Relaxed structures from a DFT study of interstitial Ti inside the layer in free-standing monolayer 2H-MoS2

They can include metastable forms and reference structures, such as a clean host or a free molecule. Learned potentials proposed many of the starting structures, and made any amorphous part.

A slab (Mo36S72Ti, charge -2), relaxed in HSE06:
109
Lattice="18.902 0 0 -9.451 16.3696 0 0 0 19" pbc="T T F"
S 0 2.154 7.734
S -7.586 15.292 7.734
S 7.587 15.293 7.735
S 6.299 1.821 7.915
S 9.451 1.821 7.91
S 12.604 1.821 7.915
S 4.726 4.544 7.915
S 7.876 4.547 7.912
S 11.026 4.547 7.912
S 14.176 4.544 7.915
S -1.593 4.606 7.916
S 1.593 4.606 7.916
S -3.152 7.292 7.9
S 0 7.302 7.895
S 3.152 7.292 7.9
S 6.303 7.274 7.91
S 9.451 7.275 7.912
S 12.599 7.274 7.91
S -4.712 9.994 7.9
S -1.57 10.007 7.894
S 1.571 10.007 7.894
S 4.713 9.994 7.9
S 7.879 10.004 7.915
S 11.024 10.004 7.915
S -6.259 12.687 7.916
S -3.127 12.719 7.896
S 0.001 12.726 7.894
S 3.128 12.719 7.896
S 6.26 12.687 7.916
S -4.666 15.446 7.916
S 4.667 15.447 7.916
S -1.56 15.453 7.9
S 1.561 15.453 7.9
S 3.133 1.809 7.962
S 15.769 1.809 7.962
S 9.451 12.751 7.962
Mo 0.002 0.001 8.434
Mo -1.573 8.202 9.449
Mo 1.573 8.202 9.449
Mo -3.134 10.906 9.449
Mo 0.001 10.913 9.446
Mo 3.135 10.906 9.449
Mo -1.561 13.631 9.449
Mo 1.562 13.631 9.449
Mo 4.726 2.728 9.467
Mo 7.877 2.729 9.458
Mo 11.025 2.729 9.458
Mo 14.176 2.729 9.467
Mo -1.563 2.812 9.477
Mo 1.562 2.812 9.477
Mo -3.161 5.493 9.456
Mo 0 5.512 9.458
Mo 3.161 5.493 9.456
Mo 6.302 5.457 9.458
Mo 9.451 5.456 9.458
Mo 12.6 5.457 9.458
Mo -4.721 8.187 9.452
Mo 4.721 8.187 9.452
Mo 7.876 8.183 9.458
Mo 11.026 8.183 9.458
Mo -6.274 10.885 9.457
Mo 6.275 10.886 9.457
Mo 9.451 10.912 9.467
Mo -7.797 13.61 9.477
Mo -4.677 13.614 9.458
Mo 4.679 13.614 9.458
Mo 7.799 13.61 9.477
Mo -6.235 16.316 9.477
Mo 6.236 16.317 9.477
Mo -3.113 16.361 9.457
Mo 0 16.364 9.452
Mo 3.114 16.361 9.457
Ti 0.002 0.001 10.63
S 3.137 1.811 10.988
S 6.306 1.817 11.007
S 9.451 1.816 11.002
S 12.596 1.817 11.007
S 15.765 1.811 10.988
S 7.877 4.547 11.004
S 11.026 4.547 11.004
S -1.596 4.625 11.006
S 1.596 4.625 11.006
S 4.726 4.553 11.007
S 14.176 4.553 11.007
S -3.149 7.299 11.004
S 0 7.312 11.006
S 3.15 7.299 11.004
S 6.299 7.276 11.002
S 9.451 7.274 11.004
S 12.604 7.276 11.002
S -4.704 9.992 11.004
S -1.567 10.008 11
S 1.568 10.008 11
S 4.705 9.993 11.004
S 7.872 10 11.007
S 11.031 10 11.007
S -6.244 12.674 11.007
S -3.119 12.714 11.006
S 0.001 12.723 11
S 3.12 12.714 11.006
S 6.245 12.675 11.007
S 9.452 12.746 10.988
S -4.648 15.439 11.007
S -1.555 15.448 11.004
S 1.556 15.448 11.004
S 4.649 15.44 11.007
S 0 2.205 11.266
S -7.542 15.267 11.266
S 7.544 15.268 11.266

A slab (Mo36S72Ti), relaxed in r2SCAN+rVV10:
109
Lattice="19.0338 0 0 -9.5169 16.4837 0 0 0 19" pbc="T T F"
S 3.171 1.832 7.19
S 6.345 1.829 7.189
S 9.517 1.829 7.189
S 12.691 1.832 7.19
S 0.004 1.868 7.167
S 15.858 1.868 7.167
S -1.586 4.589 7.184
S 1.597 4.578 7.19
S 4.762 4.583 7.188
S 7.931 4.583 7.188
S 11.1 4.583 7.188
S 14.265 4.578 7.19
S -3.176 7.329 7.189
S 0.004 7.329 7.189
S 3.178 7.334 7.193
S 6.348 7.336 7.198
S 9.514 7.336 7.198
S 12.684 7.333 7.193
S -4.764 10.077 7.199
S -1.586 10.074 7.192
S 1.592 10.077 7.199
S 4.771 10.091 7.214
S 7.931 10.092 7.223
S 11.091 10.091 7.214
S -6.357 12.817 7.215
S -3.174 12.818 7.195
S 0.002 12.818 7.195
S 3.185 12.818 7.215
S -7.91 15.521 7.181
S 4.738 15.521 7.181
S -4.755 15.561 7.194
S -1.586 15.565 7.192
S 1.583 15.561 7.194
S 6.414 12.871 7.316
S 9.448 12.871 7.316
S 7.931 15.53 7.28
Mo 0.035 0.038 8.688
Mo 6.345 -0.002 8.748
Mo 9.516 -0.002 8.748
Mo 15.827 0.038 8.688
Mo 4.761 2.749 8.744
Mo 7.931 2.749 8.743
Mo 11.1 2.749 8.744
Mo -1.586 2.76 8.731
Mo 0.003 5.497 8.742
Mo 3.178 5.5 8.746
Mo 6.346 5.497 8.747
Mo 9.516 5.496 8.747
Mo 12.684 5.5 8.746
Mo 15.858 5.497 8.742
Mo -4.759 8.242 8.749
Mo -1.586 8.24 8.745
Mo 1.587 8.242 8.749
Mo -1.586 13.734 8.749
Mo -6.343 16.48 8.742
Mo 3.171 16.48 8.742
Mo 1.597 2.751 8.75
Mo 14.265 2.751 8.75
Mo 4.759 8.244 8.755
Mo 7.931 8.244 8.762
Mo 11.102 8.244 8.755
Mo -6.341 10.988 8.766
Mo -3.171 10.987 8.751
Mo -0.001 10.987 8.751
Mo 3.169 10.988 8.766
Mo 6.345 10.982 8.792
Mo 9.517 10.982 8.792
Mo -7.92 13.732 8.794
Mo -4.755 13.734 8.756
Mo 1.583 13.734 8.756
Mo 4.748 13.732 8.794
Mo 7.931 13.804 8.976
S -0.004 1.846 10.335
S 3.186 1.828 10.298
S 6.347 1.833 10.299
S 9.514 1.833 10.299
S 12.676 1.829 10.298
S 15.865 1.846 10.335
S -1.586 4.585 10.292
S 1.594 4.588 10.299
S 4.762 4.579 10.301
S 7.931 4.578 10.301
S 11.1 4.579 10.301
S 14.268 4.588 10.299
S -3.172 7.325 10.301
S 0 7.325 10.301
S 3.172 7.326 10.306
S 6.343 7.32 10.31
S 9.519 7.32 10.31
S 12.689 7.326 10.306
S -4.75 10.067 10.311
S -1.586 10.069 10.305
S 1.578 10.067 10.311
S 4.744 10.059 10.328
S 7.931 10.056 10.343
S 11.117 10.059 10.328
S -6.32 12.814 10.33
S -3.167 12.818 10.307
S -0.005 12.818 10.307
S 3.148 12.814 10.33
S -7.959 15.585 10.301
S -4.76 15.571 10.306
S -1.586 15.567 10.304
S 1.588 15.571 10.306
S 4.787 15.585 10.301
S 6.274 12.775 10.375
S 9.588 12.775 10.375
Ti 17.448 0.02 10.794
S 7.932 14.654 11.833

A slab (Mo36S72Ti), relaxed in HSE06:
109
Lattice="18.902 0 0 -9.451 16.3696 0 0 0 19" pbc="T T F"
S 3.148 1.819 7.211
S 6.301 1.817 7.205
S 9.451 1.817 7.205
S 12.605 1.819 7.211
S 0.005 1.855 7.191
S 15.747 1.855 7.191
S 1.586 4.545 7.21
S 14.167 4.545 7.21
S -1.575 4.555 7.205
S 4.729 4.551 7.205
S 7.876 4.551 7.205
S 11.024 4.551 7.206
S -3.154 7.278 7.206
S 0.004 7.278 7.206
S 3.157 7.283 7.21
S 6.305 7.285 7.216
S 9.448 7.285 7.216
S 12.596 7.283 7.21
S -4.732 10.007 7.217
S -1.575 10.004 7.209
S 1.582 10.007 7.217
S 4.74 10.022 7.235
S 7.876 10.023 7.246
S 11.013 10.022 7.235
S -6.315 12.73 7.236
S -3.153 12.729 7.212
S 0.003 12.729 7.212
S 3.165 12.73 7.236
S -7.858 15.412 7.208
S 4.708 15.412 7.209
S -4.723 15.453 7.211
S -1.575 15.457 7.208
S 1.573 15.453 7.212
S 6.374 12.784 7.348
S 9.378 12.784 7.348
S 7.876 15.415 7.32
Mo 0.037 0.043 8.711
Mo 15.716 0.043 8.712
Mo -1.575 2.742 8.747
Mo 6.302 -0.002 8.756
Mo 1.587 2.733 8.764
Mo 4.729 2.73 8.753
Mo 7.876 2.73 8.751
Mo 11.023 2.73 8.754
Mo 14.165 2.734 8.764
Mo -3.153 5.459 8.753
Mo 0.004 5.459 8.753
Mo 3.156 5.462 8.756
Mo 6.302 5.458 8.756
Mo 9.45 5.458 8.756
Mo 12.596 5.462 8.756
Mo -4.726 8.185 8.758
Mo -1.575 8.184 8.754
Mo 1.577 8.185 8.758
Mo 4.726 8.186 8.766
Mo 7.876 8.185 8.774
Mo 11.026 8.186 8.766
Mo -6.296 10.911 8.778
Mo -3.148 10.911 8.759
Mo -0.001 10.91 8.76
Mo 3.147 10.911 8.778
Mo 6.302 10.903 8.809
Mo 9.451 10.903 8.808
Mo -7.862 13.635 8.812
Mo -4.72 13.638 8.766
Mo -1.575 13.639 8.757
Mo 1.571 13.638 8.767
Mo 4.713 13.635 8.813
Mo -6.296 16.367 8.755
Mo -0.001 16.368 8.756
Mo 3.147 16.367 8.756
Mo 7.876 13.698 9.008
S -0.002 1.841 10.345
S 3.167 1.817 10.302
S 6.305 1.82 10.299
S 9.448 1.82 10.299
S 12.585 1.817 10.302
S 15.755 1.841 10.345
S 4.73 4.548 10.303
S 7.876 4.545 10.301
S 11.023 4.548 10.303
S -1.575 4.557 10.296
S 1.584 4.559 10.302
S 14.168 4.559 10.302
S -3.149 7.275 10.303
S 0 7.275 10.303
S 3.15 7.275 10.308
S 6.299 7.267 10.312
S 9.454 7.268 10.312
S 12.603 7.275 10.308
S -4.715 9.997 10.313
S -1.575 9.999 10.305
S 1.566 9.997 10.313
S 4.709 9.986 10.332
S 7.877 9.98 10.35
S 11.043 9.986 10.332
S -6.27 12.724 10.335
S -3.143 12.729 10.308
S -0.007 12.729 10.309
S 3.121 12.723 10.336
S -7.893 15.48 10.311
S -4.723 15.463 10.308
S -1.575 15.459 10.304
S 1.573 15.463 10.308
S 4.744 15.48 10.311
S 6.219 12.677 10.388
S 9.533 12.677 10.387
Ti 17.327 0.015 10.805
S 7.877 14.527 11.809

A slab (Mo36S72Ti, net moment 2 μB), relaxed in HSE06:
109
Lattice="18.902 0 0 -9.451 16.3696 0 0 0 19" pbc="T T F"
S 0.003 2.127 7.733
S -7.608 15.308 7.733
S 7.613 15.307 7.735
S 3.157 1.822 7.939
S 6.308 1.827 7.893
S 9.453 1.824 7.887
S 12.598 1.827 7.893
S 15.75 1.821 7.938
S 4.737 4.549 7.893
S 7.881 4.55 7.887
S 11.026 4.55 7.887
S 14.17 4.549 7.893
S -1.594 4.584 7.91
S 1.6 4.585 7.91
S -3.152 7.287 7.881
S 0.002 7.288 7.881
S 3.156 7.287 7.882
S 6.306 7.274 7.887
S 9.453 7.273 7.887
S 12.6 7.274 7.887
S -4.716 9.996 7.881
S -1.572 10.005 7.878
S 1.574 10.005 7.878
S 4.719 9.995 7.882
S 7.881 9.996 7.893
S 11.024 9.997 7.893
S -6.279 12.697 7.91
S -3.138 12.727 7.881
S 0.001 12.73 7.878
S 3.14 12.726 7.881
S 6.281 12.695 7.91
S 9.452 12.729 7.939
S -4.681 15.462 7.91
S -1.562 15.458 7.881
S 1.565 15.458 7.881
S 4.684 15.461 7.91
Mo 0.003 0.002 8.496
Mo 6.337 0.004 9.44
Mo 9.453 0 9.432
Mo 12.569 0.003 9.44
Mo 7.884 2.734 9.437
Mo 11.023 2.734 9.437
Mo -3.167 5.485 9.44
Mo 0.002 5.493 9.446
Mo 3.172 5.486 9.44
Mo 6.31 5.46 9.438
Mo 9.454 5.458 9.436
Mo 12.597 5.46 9.437
Mo -4.723 8.186 9.432
Mo -1.573 8.195 9.431
Mo 1.576 8.195 9.431
Mo 4.727 8.186 9.433
Mo 7.88 8.178 9.438
Mo 11.027 8.179 9.437
Mo -6.284 10.884 9.44
Mo -3.14 10.91 9.431
Mo 0.001 10.914 9.427
Mo 3.143 10.909 9.431
Mo 6.287 10.883 9.44
Mo -4.692 13.625 9.445
Mo -1.566 13.637 9.431
Mo 1.568 13.637 9.431
Mo 4.695 13.623 9.446
Mo 4.742 2.738 9.452
Mo 14.165 2.737 9.451
Mo -1.589 2.782 9.473
Mo 1.594 2.784 9.473
Mo 9.453 10.898 9.452
Mo -7.836 13.603 9.473
Mo 7.838 13.599 9.474
Mo -6.244 16.358 9.473
Mo 6.246 16.357 9.473
Ti 0.001 0 10.888
S 3.173 1.832 10.994
S 6.322 1.825 10.993
S 9.453 1.82 10.983
S 12.585 1.825 10.992
S 15.734 1.83 10.992
S -1.603 4.617 10.992
S 1.608 4.618 10.992
S 4.742 4.562 10.993
S 7.884 4.551 10.986
S 11.024 4.551 10.985
S 14.166 4.561 10.992
S -3.152 7.296 10.985
S 0.001 7.303 10.989
S 3.155 7.297 10.985
S 6.303 7.276 10.984
S 9.454 7.271 10.986
S 12.603 7.276 10.983
S -4.708 9.992 10.985
S -1.569 10.007 10.979
S 1.571 10.007 10.98
S 4.711 9.991 10.986
S 7.873 9.986 10.993
S 11.033 9.987 10.993
S -6.254 12.673 10.992
S -3.125 12.719 10.989
S 0.001 12.726 10.98
S 3.127 12.718 10.989
S 6.256 12.67 10.993
S 9.452 12.711 10.993
S -4.648 15.453 10.992
S -1.554 15.453 10.985
S 1.557 15.453 10.985
S 4.65 15.452 10.992
S 0.004 2.221 11.266
S -7.525 15.262 11.267
S 7.527 15.258 11.267

A slab (Mo36S72Ti, charge -1, net moment 1 μB), relaxed in HSE06:
109
Lattice="18.902 0 0 -9.451 16.3696 0 0 0 19" pbc="T T F"
S -0.024 2.182 7.717
S -7.567 15.255 7.715
S 7.649 15.329 7.739
S 6.283 1.816 7.915
S 9.439 1.818 7.909
S 12.588 1.824 7.91
S 15.742 1.834 7.941
S 4.715 4.532 7.915
S 7.863 4.539 7.911
S 11.012 4.544 7.908
S -1.609 4.61 7.922
S 1.582 4.61 7.911
S 14.16 4.553 7.91
S -3.156 7.295 7.898
S -0.001 7.305 7.896
S 3.152 7.292 7.902
S 6.295 7.265 7.909
S 9.442 7.265 7.909
S 12.593 7.27 7.907
S -4.71 9.987 7.898
S -1.565 10.008 7.896
S 1.579 10.012 7.897
S 4.721 9.999 7.902
S 7.875 9.991 7.91
S 11.023 9.987 7.91
S -6.26 12.669 7.922
S -3.123 12.714 7.896
S 0.01 12.73 7.897
S 3.148 12.73 7.899
S 6.29 12.703 7.919
S 9.461 12.718 7.944
S -4.665 15.433 7.912
S -1.559 15.452 7.902
S 1.57 15.458 7.901
S 4.695 15.465 7.92
S 3.108 1.793 7.974
Mo 0.07 0.036 8.412
Mo -1.575 8.202 9.449
Mo -3.134 10.903 9.449
Mo 0.007 10.916 9.448
Mo 1.576 13.637 9.45
Mo 12.576 0.001 9.456
Mo 15.716 0 9.471
Mo 4.709 2.718 9.469
Mo 7.864 2.723 9.459
Mo 11.012 2.729 9.457
Mo 14.157 2.737 9.462
Mo -1.607 2.803 9.477
Mo 1.524 2.821 9.475
Mo 6.29 5.448 9.459
Mo 9.439 5.45 9.457
Mo -0.005 5.514 9.458
Mo 3.154 5.486 9.457
Mo 12.587 5.456 9.456
Mo 15.726 5.498 9.455
Mo -4.725 8.184 9.451
Mo 1.574 8.204 9.45
Mo 4.723 8.188 9.453
Mo 7.869 8.173 9.457
Mo 11.019 8.172 9.456
Mo -6.276 10.869 9.455
Mo 3.148 10.914 9.45
Mo 6.29 10.891 9.456
Mo 9.449 10.893 9.463
Mo -7.821 13.577 9.478
Mo -4.676 13.606 9.458
Mo -1.557 13.629 9.45
Mo 4.707 13.63 9.457
Mo 7.855 13.612 9.471
Mo -6.243 16.277 9.476
Mo -3.12 16.357 9.457
Mo 0.002 16.364 9.453
Ti 0.092 0.046 10.695
S 3.107 1.792 10.979
S 6.292 1.811 11.009
S 9.441 1.814 11.002
S 12.584 1.821 11.007
S 15.735 1.835 10.997
S 4.714 4.542 11.009
S 7.865 4.54 11.005
S 11.013 4.545 11.004
S -1.614 4.631 11.001
S 1.586 4.628 11.01
S 14.16 4.559 11.006
S -3.155 7.301 11.005
S -0.001 7.314 11.008
S 3.15 7.298 11.003
S 6.292 7.269 11.003
S 9.443 7.265 11.004
S 12.596 7.272 11.001
S -4.704 9.985 11.005
S -1.564 10.009 11
S 1.577 10.013 11.001
S 4.716 9.999 11.003
S 7.87 9.987 11.007
S 11.029 9.983 11.006
S -6.244 12.654 11.002
S -3.115 12.709 11.008
S 0.011 12.727 11
S 3.142 12.726 11.005
S 6.278 12.694 11
S 9.458 12.712 10.997
S -4.647 15.427 11.01
S -1.554 15.447 11.003
S 1.567 15.454 11.003
S 4.682 15.46 10.999
S 7.617 15.312 11.232
S -0.03 2.238 11.282
S -7.519 15.221 11.285

A slab (Mo36S72Ti, charge +2, net moment 2 μB), relaxed in rev-vdW-DF2:
109
Lattice="19.0201 0 0 -9.5101 16.4719 0 0 0 19" pbc="T T F"
S 0.001 2.193 7.774
S -7.609 15.374 7.772
S 7.611 15.375 7.774
S 3.186 1.839 7.94
S 6.356 1.844 7.911
S 9.511 1.839 7.91
S 12.665 1.844 7.911
S 15.836 1.839 7.94
S -1.622 4.646 7.92
S 1.624 4.646 7.92
S 4.776 4.581 7.911
S 7.933 4.579 7.911
S 11.089 4.579 7.911
S 14.246 4.581 7.911
S -3.179 7.339 7.904
S 0.001 7.342 7.903
S 3.18 7.339 7.905
S 6.348 7.316 7.91
S 9.511 7.312 7.911
S 12.673 7.316 7.91
S -4.743 10.048 7.904
S 4.745 10.048 7.905
S 7.93 10.045 7.911
S 11.091 10.045 7.911
S -1.582 10.067 7.904
S 1.583 10.067 7.905
S -6.297 12.742 7.92
S 6.298 12.742 7.92
S -3.15 12.8 7.903
S 0.001 12.808 7.905
S 3.152 12.8 7.903
S 9.511 12.794 7.94
S -4.674 15.554 7.92
S -1.564 15.556 7.904
S 1.565 15.556 7.905
S 4.675 15.554 7.92
Mo 0.002 -0.001 8.306
Mo 6.385 0.011 9.481
Mo 9.511 0.006 9.48
Mo 12.637 0.011 9.481
Mo -1.595 2.815 9.492
Mo 1.596 2.816 9.492
Mo 4.773 2.755 9.487
Mo 7.933 2.754 9.484
Mo 11.088 2.754 9.484
Mo 14.248 2.755 9.487
Mo 0.001 5.532 9.482
Mo 3.202 5.523 9.481
Mo 6.352 5.493 9.484
Mo 9.511 5.49 9.484
Mo 12.669 5.493 9.484
Mo 15.819 5.523 9.481
Mo -1.586 8.245 9.478
Mo 1.588 8.245 9.478
Mo 4.761 8.232 9.48
Mo 7.929 8.224 9.484
Mo 11.092 8.224 9.484
Mo 14.26 8.232 9.48
Mo 6.328 10.937 9.481
Mo 12.693 10.937 9.481
Mo -3.162 10.974 9.478
Mo 0.001 10.981 9.477
Mo 3.164 10.974 9.478
Mo 9.511 10.96 9.487
Mo -7.869 13.682 9.491
Mo -4.718 13.705 9.482
Mo -1.575 13.723 9.478
Mo 1.577 13.723 9.478
Mo 4.719 13.705 9.482
Mo 7.87 13.682 9.492
Mo -6.273 16.445 9.491
Mo 6.275 16.446 9.492
Ti 0.002 -0.001 10.719
S 3.185 1.838 11.043
S 15.836 1.839 11.043
S -1.623 4.654 11.046
S 1.625 4.655 11.046
S -1.58 10.068 11.05
S -6.29 12.738 11.046
S 6.292 12.738 11.046
S 0.001 12.807 11.05
S 9.511 12.794 11.043
S -4.666 15.551 11.046
S 4.668 15.551 11.046
S 6.359 1.841 11.057
S 9.511 1.835 11.054
S 12.663 1.841 11.057
S 4.775 4.585 11.057
S 7.933 4.579 11.057
S 11.089 4.579 11.057
S 14.247 4.585 11.057
S -3.178 7.341 11.054
S 0.001 7.347 11.054
S 3.179 7.341 11.055
S 6.346 7.318 11.055
S 9.511 7.312 11.057
S 12.676 7.318 11.054
S -4.741 10.048 11.054
S 4.742 10.048 11.055
S 7.926 10.044 11.058
S 11.095 10.044 11.057
S 1.582 10.068 11.05
S -3.147 12.798 11.054
S 3.148 12.798 11.055
S -1.562 15.553 11.054
S 1.564 15.553 11.054
S 0.001 2.211 11.227
S -7.594 15.365 11.228
S 7.596 15.366 11.227

A slab (Mo36S72Ti, charge +1, net moment 3 μB), relaxed in rev-vdW-DF2:
109
Lattice="19.0201 0 0 -9.5101 16.4719 0 0 0 19" pbc="T T F"
S 0 2.18 7.74
S -7.622 15.382 7.74
S 7.623 15.382 7.74
S 3.18 1.836 7.942
S 6.352 1.841 7.911
S 9.511 1.837 7.91
S 12.669 1.841 7.911
S 15.841 1.836 7.942
S -1.615 4.636 7.918
S 1.616 4.636 7.918
S 4.771 4.58 7.911
S 7.931 4.579 7.911
S 11.09 4.579 7.911
S 14.251 4.58 7.911
S -3.176 7.337 7.903
S 0.001 7.341 7.901
S 3.177 7.337 7.903
S 6.346 7.318 7.91
S 9.511 7.315 7.911
S 12.675 7.318 7.91
S -4.744 10.052 7.903
S -1.582 10.068 7.903
S 1.583 10.068 7.903
S 4.745 10.052 7.903
S 7.929 10.051 7.911
S 11.092 10.051 7.911
S -6.303 12.755 7.918
S -3.152 12.802 7.901
S 0.001 12.808 7.903
S 3.153 12.802 7.901
S 6.304 12.756 7.918
S 9.511 12.8 7.942
S -4.687 15.554 7.918
S -1.567 15.555 7.903
S 1.568 15.555 7.903
S 4.689 15.554 7.918
Mo 0.001 0 8.331
Mo 6.379 0.007 9.479
Mo 9.511 0.003 9.477
Mo 12.642 0.007 9.479
Mo -1.593 2.808 9.491
Mo 1.594 2.808 9.491
Mo 4.77 2.754 9.486
Mo 7.931 2.752 9.481
Mo 11.09 2.752 9.481
Mo 14.251 2.754 9.486
Mo 0.001 5.531 9.48
Mo 3.195 5.521 9.479
Mo 6.349 5.493 9.481
Mo 9.511 5.491 9.482
Mo 12.672 5.493 9.481
Mo 15.826 5.521 9.479
Mo -1.585 8.246 9.475
Mo 1.586 8.246 9.475
Mo 4.758 8.235 9.477
Mo 7.928 8.228 9.481
Mo 11.093 8.228 9.481
Mo 14.263 8.235 9.477
Mo 6.327 10.945 9.479
Mo 12.694 10.945 9.479
Mo -3.162 10.976 9.475
Mo 0.001 10.982 9.474
Mo 3.163 10.976 9.475
Mo 9.511 10.964 9.486
Mo -7.874 13.688 9.491
Mo -4.72 13.707 9.48
Mo -1.576 13.723 9.475
Mo 1.577 13.723 9.475
Mo 4.721 13.707 9.48
Mo 7.875 13.688 9.491
Mo -6.281 16.448 9.491
Mo 6.282 16.448 9.491
Ti 0.001 0 10.722
S 3.18 1.836 11.039
S 9.511 1.833 11.05
S 15.841 1.836 11.039
S -1.617 4.645 11.044
S 1.618 4.645 11.044
S 6.343 7.32 11.05
S 12.678 7.32 11.05
S -1.58 10.069 11.046
S 1.581 10.069 11.046
S -6.295 12.749 11.044
S 6.297 12.749 11.044
S 0.001 12.807 11.046
S 9.511 12.8 11.039
S -4.678 15.55 11.044
S 4.679 15.55 11.044
S 6.355 1.838 11.054
S 12.666 1.838 11.054
S 4.769 4.585 11.054
S 7.931 4.579 11.052
S 11.091 4.579 11.052
S 14.252 4.585 11.054
S -3.175 7.34 11.05
S 0 7.346 11.051
S 3.176 7.34 11.05
S 9.511 7.315 11.052
S -4.741 10.052 11.05
S 4.742 10.052 11.05
S 7.925 10.05 11.054
S 11.096 10.05 11.054
S -3.148 12.799 11.051
S 3.149 12.799 11.051
S -1.566 15.552 11.05
S 1.567 15.552 11.05
S 0.001 2.206 11.26
S -7.599 15.369 11.26
S 7.6 15.369 11.26

A slab (Mo36S72Ti, net moment 2 μB), relaxed in rev-vdW-DF2:
109
Lattice="19.0201 0 0 -9.5101 16.4719 0 0 0 19" pbc="T T F"
S 0 2.158 7.704
S -7.641 15.393 7.704
S 7.642 15.393 7.705
S 3.173 1.832 7.939
S 6.346 1.838 7.904
S 9.51 1.834 7.902
S 12.674 1.838 7.904
S 15.847 1.832 7.939
S -1.608 4.62 7.913
S 1.608 4.62 7.913
S 4.765 4.577 7.904
S 7.928 4.577 7.903
S 11.092 4.577 7.903
S 14.256 4.577 7.904
S -3.174 7.334 7.896
S 0 7.337 7.893
S 3.174 7.334 7.896
S 6.344 7.319 7.902
S 9.51 7.317 7.903
S 12.677 7.319 7.902
S -4.746 10.056 7.896
S -1.582 10.068 7.894
S 1.582 10.068 7.894
S 4.746 10.056 7.896
S 7.928 10.057 7.904
S 11.092 10.057 7.904
S -6.313 12.769 7.913
S -3.156 12.803 7.893
S 0 12.808 7.894
S 3.156 12.803 7.893
S 6.314 12.77 7.913
S 9.51 12.808 7.939
S -4.705 15.555 7.913
S -1.572 15.554 7.896
S 1.572 15.554 7.895
S 4.706 15.555 7.913
Mo 0.001 0 8.385
Mo 6.372 0.003 9.47
Mo 9.51 0 9.468
Mo 12.648 0.003 9.47
Mo 7.929 2.749 9.472
Mo 11.091 2.749 9.472
Mo -1.592 2.797 9.488
Mo 1.592 2.797 9.488
Mo 4.766 2.752 9.478
Mo 14.254 2.752 9.478
Mo 0 5.526 9.473
Mo 3.188 5.517 9.47
Mo 6.346 5.492 9.472
Mo 9.51 5.491 9.472
Mo 12.674 5.492 9.472
Mo 15.832 5.517 9.47
Mo -4.755 8.236 9.468
Mo -1.584 8.245 9.466
Mo 1.584 8.245 9.466
Mo 4.755 8.236 9.468
Mo 7.926 8.23 9.472
Mo 11.094 8.23 9.472
Mo -3.162 10.977 9.466
Mo 0 10.981 9.464
Mo 3.162 10.977 9.466
Mo 6.326 10.952 9.47
Mo 9.51 10.968 9.478
Mo 12.694 10.952 9.47
Mo -7.884 13.695 9.488
Mo -4.724 13.709 9.473
Mo -1.577 13.721 9.466
Mo 1.577 13.722 9.466
Mo 4.725 13.709 9.473
Mo 7.884 13.695 9.488
Mo -6.292 16.452 9.488
Mo 6.292 16.452 9.488
Ti 0.001 0 10.752
S 3.176 1.834 11.032
S 6.351 1.834 11.044
S 9.51 1.831 11.039
S 12.669 1.834 11.044
S 15.844 1.834 11.032
S -1.612 4.635 11.038
S 1.612 4.635 11.038
S 4.764 4.583 11.044
S 7.928 4.577 11.041
S 11.092 4.577 11.041
S 14.256 4.583 11.044
S -3.173 7.338 11.04
S 0 7.344 11.042
S 3.173 7.338 11.04
S 6.34 7.321 11.039
S 9.51 7.317 11.041
S 12.68 7.321 11.039
S -4.741 10.055 11.04
S -1.581 10.069 11.036
S 1.581 10.069 11.036
S 4.742 10.055 11.04
S 7.923 10.054 11.044
S 11.097 10.054 11.044
S -6.302 12.758 11.038
S -3.15 12.8 11.042
S 0 12.806 11.036
S 3.15 12.8 11.042
S 6.302 12.759 11.038
S 9.51 12.804 11.032
S -4.69 15.55 11.038
S -1.569 15.55 11.04
S 1.569 15.55 11.039
S 4.69 15.55 11.037
S 0 2.207 11.296
S -7.599 15.368 11.296
S 7.6 15.369 11.295
